Relaxed structures from a DFT study of interstitial H in amorphous In-Ga oxide (In:Ga = 1:1)

They can include metastable forms and reference structures, such as a clean host or a free molecule. Learned potentials proposed many of the starting structures, and made any amorphous part.

A periodic cell (Ga36HIn36O108, charge +1), relaxed in HSE06:
181
Lattice="13.1439 0 0 0 13.1439 0 0 0 13.1439" pbc="T T T"
In 10.312 7.355 0.116
O 3.811 12.838 0.115
O 5.682 7.573 0.187
Ga 12.613 9.854 0.332
O 0.03 4.117 0.42
In 2.883 10.777 0.414
O 12.74 0.876 0.525
Ga 5.285 3.526 0.528
Ga 8 0.372 0.632
O 9.383 5.492 0.568
In 7.354 6.363 0.645
O 12.053 6.45 0.807
In 7.997 10.157 0.781
O 11.582 11.426 0.859
O 8.646 8.158 1.041
Ga 8.203 3.209 1.086
O 6.821 4.41 1.056
In 11.232 4.216 1.157
In 0.902 2.415 1.358
O 3.338 7.669 1.412
O 1.393 11.456 1.644
O 7.329 1.709 1.721
In 3.797 0.86 1.809
O 7.963 12.046 1.784
H 1.507 12.408 1.893
Ga 11.95 13.013 1.857
O 4.669 2.712 2.002
O 9.764 3.059 1.965
In 5.262 8.52 2.027
O 12.592 9.048 1.988
O 4.261 10.554 2.124
O 1.888 0.788 2.504
O 10.34 0.404 2.624
O 6.895 9.695 2.625
O 12.293 2.648 2.733
O 6.754 6.912 2.668
In 12.233 7.198 2.846
O 1.833 3.599 2.87
O 5.328 0.339 3.079
In 6.137 11.63 3.072
O 11.467 5.209 3.242
In 8.444 8.217 3.244
O 9.662 10.012 3.161
In 0.268 10.479 3.203
Ga 6.082 2.118 3.341
O 4.121 5.453 3.26
In 2.689 7.102 3.309
O 12.799 12.446 3.411
Ga 10.592 2.137 3.465
O 0.805 6.359 3.611
In 9.37 12.006 3.604
O 6.744 3.903 3.666
Ga 5.965 5.546 3.655
O 1.992 9.271 3.664
Ga 3.34 3.877 3.844
Ga 3.58 10.278 3.848
In 0.149 4.276 3.864
O 10.415 7.461 3.945
O 4.399 8.37 3.981
In 1.31 0.235 4.442
O 4.515 2.652 4.549
Ga 10.172 5.504 4.579
O 9.71 3.49 4.652
O 2.61 11.714 4.706
O 8.349 5.704 4.782
O 7.532 12.007 4.788
O 7.312 1.81 4.862
O 12.688 9.443 4.878
O 5.114 10.814 4.858
In 10.594 9.428 4.984
Ga 7.887 3.685 5.127
O 10.889 1.297 5.182
O 8.272 8.679 5.296
O 10.478 11.532 5.337
O 5.746 6.145 5.394
O 2.436 4.385 5.478
O 12.827 3.313 5.594
O 2.758 7.323 5.666
Ga 4.624 7.57 5.699
In 1.425 9.116 5.67
Ga 7.016 0.354 5.877
O 2.235 1.452 5.925
In 6.889 10.18 5.859
Ga 11.45 12.923 6.014
Ga 4.067 1.789 6.073
O 5.167 0.319 6.228
O 0.166 12.911 6.166
O 10.74 5.255 6.321
In 7.524 6.846 6.285
In 10.943 3.02 6.463
In 3.828 11.78 6.491
Ga 2.453 5.799 6.67
O 5.901 8.418 6.704
In 1.268 3.213 6.84
O 7.262 4.206 6.917
O 10.717 8.835 7.006
O 2.716 10.047 6.992
O 0.81 8.273 7.424
O 7.782 13.102 7.536
O 9.241 2.299 7.563
O 4.03 5.901 7.575
Ga 1.049 0.293 7.714
O 4.146 2.606 7.739
O 1.103 5.167 7.72
O 5.428 11.195 7.723
O 11.023 0.054 7.819
O 7.78 10.03 7.755
Ga 12.268 8.52 7.921
In 5.35 4.345 7.993
O 8.65 7.138 8.039
Ga 9.196 8.956 8.028
O 2.893 13.029 8.125
In 10.574 5.541 8.297
O 0.692 1.985 8.39
Ga 2.348 8.879 8.445
Ga 9.351 0.572 8.502
Ga 8.187 3.482 8.455
O 11.605 3.702 8.482
Ga 6.462 12.415 8.645
In 5.87 9.385 8.683
O 12.045 6.871 8.894
O 4.085 8.398 8.854
O 0.44 12.237 8.957
Ga 3.988 1.195 9.139
O 5.967 6.08 9.324
O 11.986 9.667 9.316
In 11.618 11.756 9.312
O 5.804 0.802 9.384
Ga 0.605 5.886 9.41
Ga 4.002 6.615 9.438
O 6.662 3.367 9.502
O 9.024 4.826 9.461
O 2.037 7.068 9.502
O 9.544 11.996 9.565
Ga 12.724 2.861 9.66
O 9.257 9.082 9.882
O 1.776 9.768 9.926
In 7.83 7.016 10.045
In 2.147 11.746 10.031
O 8.994 1.549 10.126
O 3.84 4.836 10.109
O 6.767 11.303 10.116
O 0.62 4.272 10.413
Ga 8.521 10.739 10.423
O 3.033 2.052 10.463
O 6.508 8.596 10.504
In 11.354 8.194 10.626
O 3.885 12.737 10.619
O 11.988 1.573 10.803
In 6.99 1.719 10.966
In 5.728 4.677 11.026
O 9.885 6.808 11.214
O 13.112 6.972 11.291
In 1.807 8.222 11.356
O 11.85 12.027 11.396
In 2.552 3.907 11.483
O 3.847 7.549 11.505
Ga 10.11 1.917 11.648
In 9.273 4.74 11.626
O 7.391 5.772 11.708
O 1.433 12.915 11.665
In 5.418 11.861 11.834
Ga 12.882 0.352 11.89
Ga 2.953 0.836 11.9
Ga 5.301 8.822 11.928
O 3.945 10.211 11.895
O 5.515 2.786 12.006
O 10.866 3.568 12.124
O 9.038 10.831 12.23
O 6.86 0.132 12.349
O 8.383 2.825 12.359
O 11.293 9.044 12.504
O 2.031 5.833 12.555
Ga 10.464 11.903 12.567
O 4.451 4.941 12.847
Ga 0.221 5.764 12.753
O 1.178 9.614 12.805
O 9.724 0.456 12.865
O 6.25 10.216 12.889
O 2.456 2.32 13.011
Ga 3.709 6.573 13.124

A periodic cell (Ga36HIn36O108, charge +1), relaxed in r2SCAN:
181
Lattice="13.1439 0 0 0 13.1439 0 0 0 13.1439" pbc="T T T"
O 3.756 12.767 0.129
In 10.385 7.419 0.179
O 5.682 7.52 0.164
O 0.071 4.094 0.363
Ga 12.764 9.963 0.419
In 2.73 10.719 0.445
O 12.709 0.918 0.509
Ga 5.269 3.495 0.524
Ga 7.985 0.368 0.627
O 9.43 5.515 0.587
In 7.392 6.356 0.659
O 12.118 6.431 0.818
In 8.04 10.124 0.873
O 11.394 11.441 0.932
Ga 8.202 3.209 1.086
O 6.802 4.399 1.067
In 11.274 4.231 1.166
O 8.686 8.121 1.162
O 0.918 11.212 1.31
In 0.916 2.422 1.368
O 3.36 7.66 1.392
O 7.334 1.706 1.738
In 3.747 0.821 1.806
O 7.939 12.063 1.81
Ga 11.985 12.991 1.829
O 4.665 2.692 2.012
O 9.754 3.116 1.984
In 5.273 8.548 1.99
O 12.325 9.132 2.065
O 4.212 10.56 2.131
H 10.561 10.063 2.382
O 10.35 0.481 2.562
O 1.892 0.93 2.586
O 6.661 6.881 2.629
O 12.287 2.727 2.729
O 6.93 9.659 2.717
O 1.825 3.72 2.818
In 12.271 7.229 2.855
O 9.753 10.136 2.932
O 5.3 0.329 3.088
In 6.101 11.607 3.067
O 4.131 5.412 3.223
In 0.308 10.53 3.196
Ga 6.065 2.1 3.315
O 11.456 5.252 3.274
In 2.72 7.069 3.296
Ga 10.597 2.174 3.438
In 8.387 7.987 3.387
O 12.747 12.487 3.443
Ga 5.959 5.494 3.638
O 1.98 9.225 3.614
In 9.336 12.16 3.586
O 6.807 3.878 3.712
O 0.813 6.4 3.69
Ga 3.325 3.857 3.829
In 0.158 4.317 3.905
Ga 3.575 10.227 3.865
O 10.491 7.574 3.958
O 4.419 8.358 3.984
In 1.281 0.236 4.424
O 4.53 2.668 4.564
Ga 10.147 5.555 4.584
O 8.372 6.087 4.614
O 9.649 3.569 4.667
O 2.555 11.666 4.674
O 7.517 12.008 4.765
O 7.299 1.722 4.858
O 12.692 9.578 4.92
O 5.095 10.806 4.88
In 10.591 9.468 5.014
O 10.805 1.322 5.159
Ga 7.868 3.483 5.196
O 8.456 8.929 5.26
O 10.421 11.57 5.28
O 5.71 6.062 5.383
O 2.409 4.38 5.466
O 12.81 3.287 5.604
In 1.412 9.086 5.642
O 2.776 7.311 5.662
Ga 4.648 7.537 5.703
Ga 6.973 0.287 5.899
O 2.22 1.427 5.941
In 6.904 10.171 5.856
Ga 11.424 12.944 5.98
Ga 4.044 1.779 6.065
O 5.135 0.303 6.232
O 0.129 12.924 6.158
O 10.672 5.273 6.331
In 7.465 6.592 6.424
In 10.924 3.043 6.473
In 3.799 11.762 6.482
Ga 2.441 5.799 6.677
O 6.001 8.337 6.675
In 1.269 3.197 6.859
O 7.34 4.303 6.891
O 10.754 8.886 7.037
O 2.718 10.023 6.967
O 0.824 8.236 7.412
O 9.166 2.293 7.49
O 7.759 13.055 7.545
O 4.041 5.906 7.561
Ga 1.025 0.275 7.709
O 4.094 2.579 7.743
O 1.082 5.156 7.721
O 5.419 11.173 7.716
O 10.979 0.05 7.793
O 7.781 10.04 7.788
Ga 12.298 8.552 7.947
O 8.7 7.121 8.039
Ga 9.203 8.956 8.001
In 5.273 4.307 8.069
O 2.871 12.993 8.132
In 10.566 5.586 8.316
O 0.659 1.962 8.397
Ga 2.363 8.856 8.419
Ga 9.316 0.559 8.486
Ga 8.221 3.473 8.507
O 11.566 3.704 8.502
In 5.897 9.36 8.682
Ga 6.432 12.385 8.675
O 4.111 8.383 8.796
O 12.049 6.896 8.881
O 0.418 12.212 8.945
Ga 3.964 1.149 9.149
O 6.025 6.11 9.302
O 12.031 9.693 9.35
In 11.592 11.77 9.332
O 5.797 0.809 9.357
Ga 0.583 5.873 9.43
O 6.653 3.363 9.477
O 9.026 4.836 9.496
Ga 4.048 6.622 9.454
O 2.068 7.018 9.47
O 9.511 12.022 9.617
Ga 12.705 2.845 9.669
O 9.273 9.076 9.87
O 1.801 9.718 9.918
O 3.91 4.783 10.044
In 2.138 11.706 10.017
O 8.97 1.615 10.07
In 7.894 7.058 10.085
O 6.734 11.294 10.156
O 0.648 4.225 10.402
Ga 8.491 10.712 10.436
O 3.011 2.023 10.462
O 6.558 8.633 10.537
O 3.886 12.713 10.622
In 11.4 8.229 10.671
O 11.944 1.524 10.77
In 6.975 1.69 10.963
In 5.776 4.688 11.04
O 13.085 6.86 11.217
O 9.903 6.85 11.26
In 1.856 8.1 11.321
O 3.952 7.47 11.415
O 11.848 11.989 11.436
In 2.593 3.887 11.471
Ga 10.101 1.916 11.631
O 1.411 12.891 11.645
In 9.324 4.766 11.657
O 7.42 5.78 11.727
Ga 12.863 0.337 11.899
Ga 2.936 0.796 11.906
Ga 5.321 8.807 11.939
In 5.377 11.809 11.917
O 5.515 2.773 11.993
O 3.94 10.16 11.952
O 10.897 3.549 12.123
O 9.002 10.779 12.246
O 6.814 0.119 12.371
O 8.381 2.835 12.354
O 2.059 5.899 12.481
O 11.402 9.095 12.555
Ga 10.42 11.88 12.568
Ga 0.247 5.745 12.725
O 9.668 0.449 12.808
O 4.409 4.888 12.82
O 1.226 9.329 12.803
O 2.507 2.287 13.034
O 6.245 10.163 13.013
Ga 3.767 6.57 13.106

A periodic cell (Ga36HIn36O108, charge +1), relaxed in HSE06:
181
Lattice="13.1439 0 0 0 13.1439 0 0 0 13.1439" pbc="T T T"
O 3.735 12.781 0.128
In 10.378 7.42 0.177
O 5.702 7.556 0.174
O 0.045 4.104 0.384
Ga 12.785 9.94 0.425
In 2.745 10.712 0.45
O 12.727 0.912 0.52
Ga 5.298 3.509 0.527
Ga 7.969 0.356 0.622
O 9.432 5.529 0.58
In 7.387 6.358 0.664
O 12.112 6.442 0.818
In 8.024 10.117 0.854
O 11.423 11.436 0.922
Ga 8.216 3.194 1.08
O 6.835 4.399 1.079
In 11.258 4.24 1.158
O 8.689 8.125 1.164
O 0.948 11.172 1.32
In 0.918 2.436 1.37
O 3.366 7.629 1.404
O 7.353 1.699 1.74
In 3.752 0.811 1.812
O 7.943 12.049 1.802
Ga 12.004 12.979 1.832
O 4.684 2.667 1.982
O 9.765 3.113 1.983
In 5.266 8.528 2.004
O 12.359 9.116 2.067
O 4.214 10.539 2.133
H 10.573 10.105 2.356
O 10.379 0.464 2.589
O 1.909 0.96 2.596
O 6.663 6.873 2.634
O 12.289 2.736 2.729
O 6.92 9.654 2.688
O 1.811 3.731 2.834
In 12.256 7.225 2.854
O 9.781 10.152 2.921
O 5.317 0.308 3.056
In 6.11 11.592 3.068
In 0.313 10.51 3.198
Ga 6.055 2.091 3.309
O 11.437 5.263 3.279
O 4.116 5.405 3.25
In 2.713 7.059 3.296
Ga 10.611 2.172 3.433
In 8.39 7.99 3.386
O 12.795 12.47 3.425
Ga 5.948 5.495 3.646
O 1.987 9.232 3.643
In 9.335 12.145 3.574
O 6.776 3.875 3.734
O 0.806 6.409 3.678
Ga 3.306 3.854 3.853
In 0.134 4.328 3.879
Ga 3.578 10.234 3.869
O 10.492 7.583 3.957
O 4.403 8.349 3.977
In 1.304 0.226 4.419
O 4.493 2.623 4.537
Ga 10.129 5.563 4.594
O 8.366 6.125 4.634
O 9.626 3.578 4.668
O 2.603 11.697 4.671
O 7.52 12.012 4.757
O 7.273 1.72 4.866
O 12.696 9.569 4.921
O 5.116 10.783 4.877
In 10.599 9.479 5.014
O 10.829 1.352 5.165
Ga 7.852 3.47 5.198
O 8.48 8.993 5.205
O 10.442 11.584 5.254
O 5.7 6.066 5.386
O 2.432 4.354 5.499
O 12.779 3.372 5.604
In 1.4 9.039 5.643
O 2.789 7.292 5.684
Ga 4.656 7.551 5.684
In 6.919 10.162 5.841
Ga 6.956 0.277 5.894
O 2.199 1.436 5.949
Ga 11.42 12.959 5.978
Ga 4.026 1.767 6.064
O 0.124 12.944 6.14
O 5.118 0.288 6.216
O 10.612 5.277 6.351
In 10.9 3.064 6.464
In 7.44 6.536 6.451
In 3.807 11.745 6.484
Ga 2.476 5.773 6.693
O 6.013 8.333 6.656
In 1.224 3.208 6.843
O 7.333 4.292 6.893
O 2.727 10 6.924
O 10.739 8.892 7.046
O 0.809 8.264 7.433
O 9.174 2.298 7.51
O 7.742 13.067 7.544
O 4.057 5.862 7.593
Ga 1.022 0.283 7.689
O 4.127 2.54 7.747
O 1.1 5.158 7.725
O 5.399 11.175 7.744
O 10.965 0.034 7.788
O 7.765 10.036 7.766
O 8.658 7.125 8.044
Ga 12.279 8.555 7.96
Ga 9.182 8.951 8.004
In 5.248 4.268 8.129
O 2.861 12.985 8.127
In 10.583 5.575 8.331
O 0.654 1.966 8.38
Ga 2.378 8.866 8.398
Ga 9.31 0.555 8.486
Ga 8.22 3.484 8.505
O 11.576 3.705 8.482
In 5.891 9.355 8.659
Ga 6.437 12.379 8.682
O 4.115 8.365 8.772
O 12.051 6.891 8.892
O 0.402 12.212 8.915
Ga 3.966 1.125 9.153
O 6.02 6.097 9.335
In 11.587 11.768 9.331
O 5.793 0.79 9.383
Ga 0.604 5.872 9.43
O 12.007 9.684 9.369
O 6.664 3.365 9.485
O 9.045 4.831 9.497
Ga 4.056 6.616 9.458
O 2.078 7.024 9.472
O 9.514 12.004 9.597
Ga 12.704 2.847 9.655
O 9.234 9.069 9.869
O 1.84 9.742 9.893
In 2.111 11.734 10
O 8.959 1.591 10.082
O 3.916 4.78 10.074
In 7.884 7.082 10.093
O 6.748 11.301 10.16
O 0.648 4.222 10.387
Ga 8.497 10.716 10.445
O 3.031 2.016 10.463
O 6.517 8.625 10.512
O 3.864 12.7 10.624
In 11.429 8.211 10.69
O 11.941 1.557 10.78
In 6.971 1.693 10.966
In 5.788 4.705 11.059
O 13.123 6.865 11.226
O 9.919 6.857 11.261
In 1.87 8.136 11.29
O 3.932 7.483 11.434
O 11.827 12.029 11.422
In 2.579 3.872 11.455
Ga 10.083 1.923 11.635
O 1.389 12.918 11.612
In 9.321 4.78 11.658
O 7.436 5.802 11.729
Ga 12.849 0.363 11.899
Ga 2.917 0.798 11.907
Ga 5.323 8.82 11.945
In 5.369 11.82 11.898
O 5.542 2.801 11.994
O 3.947 10.166 11.976
O 10.872 3.555 12.132
O 9.021 10.778 12.251
O 6.793 0.131 12.372
O 8.381 2.841 12.35
O 2.071 5.822 12.499
O 11.419 9.076 12.562
Ga 10.427 11.888 12.579
Ga 0.258 5.75 12.741
O 9.659 0.449 12.816
O 4.479 4.926 12.84
O 1.239 9.331 12.781
O 2.468 2.304 13.007
O 6.268 10.194 12.962
Ga 3.745 6.562 13.101

A periodic cell (Ga36HIn36O108, charge +1), relaxed in r2SCAN:
181
Lattice="13.1439 0 0 0 13.1439 0 0 0 13.1439" pbc="T T T"
Ga 3.712 6.58 0.022
In 10.31 7.353 0.102
O 3.869 12.641 0.15
O 5.712 7.524 0.293
Ga 12.524 9.906 0.339
O 0.196 4.155 0.396
O 12.743 0.881 0.513
Ga 5.125 3.579 0.524
In 2.902 10.624 0.482
O 9.361 5.479 0.582
Ga 8.018 0.431 0.653
In 7.397 6.372 0.687
O 12.031 6.402 0.796
In 7.928 10.162 0.752
O 11.494 11.455 0.861
O 6.689 4.449 0.997
O 8.65 8.186 1.037
Ga 8.144 3.29 1.096
In 11.302 4.191 1.137
In 0.95 2.391 1.348
O 3.424 7.678 1.504
In 3.797 0.846 1.741
O 7.328 1.752 1.742
O 1.442 11.449 1.697
O 7.925 12.066 1.753
Ga 11.917 13.037 1.845
O 9.738 3.101 1.935
H 1.565 12.408 1.931
O 4.661 2.702 2.02
O 12.529 9.066 1.993
In 5.287 8.496 2.122
O 4.29 10.542 2.186
O 1.9 0.768 2.513
O 10.289 0.441 2.58
O 6.919 9.717 2.632
O 12.274 2.67 2.67
O 6.796 6.912 2.732
In 12.242 7.186 2.824
O 1.841 3.553 2.91
O 5.294 0.363 3.104
In 6.115 11.651 3.08
O 11.471 5.199 3.237
O 9.678 10.035 3.152
In 0.279 10.486 3.196
Ga 6.085 2.134 3.321
O 4.136 5.454 3.271
In 8.47 8.236 3.263
Ga 10.55 2.165 3.433
In 2.692 7.109 3.366
O 12.754 12.463 3.4
O 6.794 3.916 3.614
O 0.802 6.33 3.609
In 9.355 12.031 3.596
Ga 5.973 5.543 3.686
O 1.996 9.244 3.659
Ga 3.338 3.902 3.872
In 0.147 4.265 3.881
Ga 3.595 10.236 3.895
O 10.433 7.468 3.956
O 4.44 8.374 4.097
In 1.293 0.229 4.434
O 4.558 2.721 4.577
O 9.72 3.497 4.639
Ga 10.187 5.51 4.58
O 8.366 5.704 4.806
O 2.547 11.642 4.767
O 7.524 12.024 4.795
O 7.317 1.823 4.853
O 12.72 9.523 4.922
O 5.108 10.854 4.89
In 10.623 9.46 4.965
O 10.867 1.299 5.143
Ga 7.899 3.694 5.118
O 8.274 8.688 5.322
O 5.736 6.089 5.444
O 10.439 11.555 5.356
O 2.426 4.434 5.519
O 12.871 3.229 5.598
O 2.711 7.343 5.653
In 1.464 9.217 5.706
Ga 4.596 7.498 5.823
Ga 7.026 0.373 5.879
O 2.243 1.425 5.949
In 6.878 10.181 5.888
Ga 4.07 1.796 6.037
Ga 11.432 12.94 6.002
O 0.148 12.924 6.146
O 5.177 0.346 6.274
O 10.822 5.226 6.298
In 7.521 6.834 6.316
In 10.97 3.005 6.463
In 3.845 11.78 6.51
Ga 2.364 5.874 6.714
O 5.906 8.396 6.764
In 1.297 3.245 6.889
O 7.263 4.212 6.903
O 10.77 8.865 6.965
O 2.762 10.051 7.092
O 0.872 8.232 7.424
O 7.774 0.013 7.558
O 9.257 2.329 7.559
O 4 6.053 7.55
Ga 1.066 0.321 7.669
O 4.114 2.648 7.701
O 5.484 11.19 7.7
O 11.023 0.108 7.811
O 1.094 5.187 7.824
O 7.824 10.033 7.78
Ga 12.317 8.54 7.889
In 5.325 4.413 7.965
O 8.75 7.123 8.006
Ga 9.251 8.954 7.979
O 2.914 13.019 8.148
In 10.607 5.545 8.279
O 0.762 1.986 8.431
Ga 8.178 3.502 8.447
Ga 9.356 0.61 8.515
O 11.673 3.713 8.526
Ga 2.36 8.839 8.509
In 5.908 9.382 8.721
Ga 6.468 12.429 8.65
O 12.036 6.918 8.83
O 0.415 12.249 8.874
Ga 4.006 1.241 9.006
O 4.103 8.465 9.026
O 6.046 6.113 9.191
O 12.012 9.688 9.284
In 11.603 11.759 9.282
O 5.733 0.749 9.467
O 6.651 3.385 9.49
O 9.039 4.831 9.457
Ga 4.021 6.621 9.491
Ga 0.62 5.892 9.558
O 2.084 7.078 9.643
O 9.533 12.024 9.565
Ga 12.784 2.855 9.705
O 9.335 9.077 9.841
O 3.894 4.689 9.935
O 1.658 9.74 9.923
In 2.083 11.706 9.947
In 7.914 7.004 10.01
O 8.983 1.588 10.132
O 6.791 11.301 10.106
Ga 8.542 10.699 10.369
O 3.084 1.803 10.47
O 0.804 4.173 10.481
O 6.659 8.627 10.537
In 11.36 8.175 10.574
O 3.88 12.367 10.729
O 11.988 1.556 10.8
In 6.948 1.826 10.977
In 5.711 4.852 10.998
O 12.949 6.729 11.171
O 9.865 6.802 11.203
In 2.736 3.648 11.401
O 4.426 6.938 11.389
O 11.815 12.011 11.386
In 1.859 8.351 11.475
Ga 10.118 1.925 11.642
In 9.285 4.738 11.626
O 1.394 12.834 11.623
O 7.402 5.806 11.713
In 5.544 11.865 11.835
Ga 12.869 0.319 11.888
Ga 2.989 0.577 11.91
Ga 5.371 8.597 11.909
O 5.423 2.953 11.956
O 10.899 3.563 12.148
O 3.673 9.428 12.109
O 8.971 10.842 12.204
O 6.839 0.239 12.374
O 8.359 2.864 12.369
O 11.276 9.033 12.465
Ga 10.408 11.913 12.537
O 1.901 6.638 12.696
Ga 0.268 5.817 12.751
O 1.051 9.779 12.792
O 9.714 0.48 12.855
O 6.117 10.171 12.86
O 3.86 4.749 13.001
O 2.572 2.071 13.057

A periodic cell (Ga36HIn36O108, charge +1), relaxed in HSE06:
181
Lattice="13.1439 0 0 0 13.1439 0 0 0 13.1439" pbc="T T T"
In 10.305 7.364 0.085
O 3.857 12.664 0.162
O 5.877 7.662 0.297
Ga 12.541 9.896 0.329
O 0.169 4.164 0.419
O 12.753 0.872 0.531
Ga 5.112 3.602 0.527
In 2.934 10.673 0.473
O 9.354 5.497 0.566
Ga 8.01 0.423 0.656
In 7.413 6.378 0.693
In 7.889 10.149 0.714
O 12.003 6.407 0.801
O 11.514 11.448 0.845
O 6.685 4.462 0.995
Ga 8.134 3.288 1.08
In 11.281 4.196 1.135
O 8.693 8.213 1.055
In 0.945 2.403 1.355
O 3.498 7.564 1.504
O 7.341 1.751 1.741
O 1.499 11.438 1.738
O 7.935 12.05 1.738
In 3.787 0.85 1.756
O 9.728 3.11 1.928
Ga 11.931 13.016 1.853
O 4.675 2.682 1.998
O 12.553 9.06 1.984
H 1.579 12.399 1.953
In 5.305 8.472 2.126
O 4.3 10.505 2.178
O 1.901 0.788 2.53
O 10.312 0.429 2.599
O 6.925 9.72 2.612
O 12.263 2.692 2.662
O 6.811 6.905 2.743
In 12.225 7.188 2.819
O 1.828 3.566 2.925
O 5.309 0.341 3.066
In 6.123 11.636 3.071
O 11.452 5.214 3.244
In 8.488 8.265 3.248
O 9.697 10.041 3.183
In 0.3 10.464 3.193
Ga 6.076 2.122 3.314
O 4.127 5.439 3.335
Ga 10.55 2.171 3.425
In 2.696 7.087 3.357
O 12.787 12.433 3.385
O 6.758 3.909 3.636
O 0.796 6.342 3.587
In 9.353 12.026 3.591
Ga 5.972 5.547 3.702
O 2.009 9.227 3.67
Ga 3.317 3.889 3.91
In 0.124 4.28 3.852
Ga 3.599 10.233 3.885
O 10.434 7.478 3.969
O 4.426 8.359 4.079
In 1.311 0.204 4.435
O 4.512 2.662 4.557
O 9.7 3.489 4.631
Ga 10.17 5.511 4.588
O 7.298 1.813 4.846
O 8.353 5.686 4.825
O 2.58 11.649 4.761
O 7.524 12.019 4.785
O 12.739 9.515 4.918
O 5.121 10.834 4.877
In 10.649 9.481 4.968
O 10.904 1.325 5.141
Ga 7.882 3.686 5.119
O 8.246 8.683 5.297
O 10.456 11.577 5.332
O 5.746 6.108 5.458
O 12.843 3.314 5.594
O 2.442 4.401 5.571
O 2.723 7.31 5.67
In 1.467 9.16 5.703
Ga 4.599 7.512 5.797
Ga 7.009 0.364 5.867
In 6.88 10.175 5.871
O 2.22 1.419 5.973
Ga 11.436 12.955 5.999
Ga 4.052 1.782 6.052
O 0.15 12.932 6.129
O 5.162 0.326 6.259
O 10.761 5.215 6.317
In 7.526 6.865 6.294
In 10.951 3.019 6.447
In 3.854 11.755 6.506
Ga 2.396 5.846 6.745
O 5.886 8.413 6.751
In 1.24 3.259 6.888
O 7.24 4.165 6.908
O 10.752 8.928 6.968
O 2.786 10.011 7.05
O 0.86 8.259 7.446
O 7.767 0.032 7.548
Ga 1.085 0.329 7.639
O 9.282 2.336 7.579
O 4.007 6.015 7.595
O 4.166 2.62 7.713
O 5.466 11.193 7.723
O 11.019 0.097 7.804
O 1.098 5.198 7.849
O 7.801 10.04 7.754
Ga 12.298 8.574 7.89
In 5.336 4.402 7.975
O 8.695 7.151 8.004
Ga 9.228 8.966 7.976
O 2.924 13.008 8.146
In 10.638 5.525 8.296
O 0.768 1.982 8.418
Ga 8.185 3.506 8.442
Ga 9.361 0.609 8.513
O 11.71 3.715 8.518
Ga 2.369 8.844 8.501
Ga 6.488 12.42 8.64
In 5.89 9.377 8.699
O 11.973 6.97 8.804
O 0.415 12.257 8.842
Ga 4.027 1.219 9.008
O 4.098 8.44 9.032
O 6.038 6.098 9.218
O 12.013 9.702 9.302
In 11.612 11.767 9.28
O 9.057 4.831 9.447
O 5.739 0.715 9.499
O 6.667 3.377 9.494
Ga 4.026 6.608 9.526
O 9.546 12.026 9.546
Ga 0.662 5.85 9.6
Ga 12.801 2.844 9.704
O 2.08 7.083 9.697
O 9.323 9.092 9.83
O 1.704 9.768 9.911
In 2.064 11.739 9.932
O 3.905 4.692 9.982
In 7.896 7.02 10.01
O 8.981 1.578 10.139
O 6.822 11.313 10.097
Ga 8.563 10.716 10.37
O 3.123 1.778 10.479
O 0.856 4.118 10.483
In 11.346 8.154 10.549
O 6.619 8.622 10.505
O 11.989 1.585 10.82
O 3.851 12.342 10.757
In 6.955 1.835 10.98
In 5.747 4.834 10.983
O 12.843 6.571 11.122
O 9.829 6.829 11.201
In 2.758 3.605 11.4
O 11.796 12.049 11.377
O 4.423 6.937 11.457
In 1.912 8.42 11.477
Ga 10.104 1.936 11.645
In 9.283 4.759 11.619
O 1.373 12.856 11.599
O 7.404 5.809 11.706
In 5.563 11.913 11.78
Ga 12.857 0.339 11.899
Ga 2.971 0.568 11.922
Ga 5.385 8.616 11.925
O 5.431 2.982 11.964
O 10.871 3.574 12.157
O 3.685 9.425 12.151
O 8.993 10.833 12.204
O 6.835 0.266 12.374
O 8.352 2.883 12.357
O 11.334 8.992 12.441
Ga 10.409 11.924 12.545
Ga 0.218 5.808 12.739
O 1.809 6.713 12.694
O 1.073 9.822 12.789
O 6.119 10.245 12.802
O 9.704 0.485 12.858
O 3.773 4.71 13.035
O 2.537 2.064 13.053
Ga 3.6 6.529 13.133
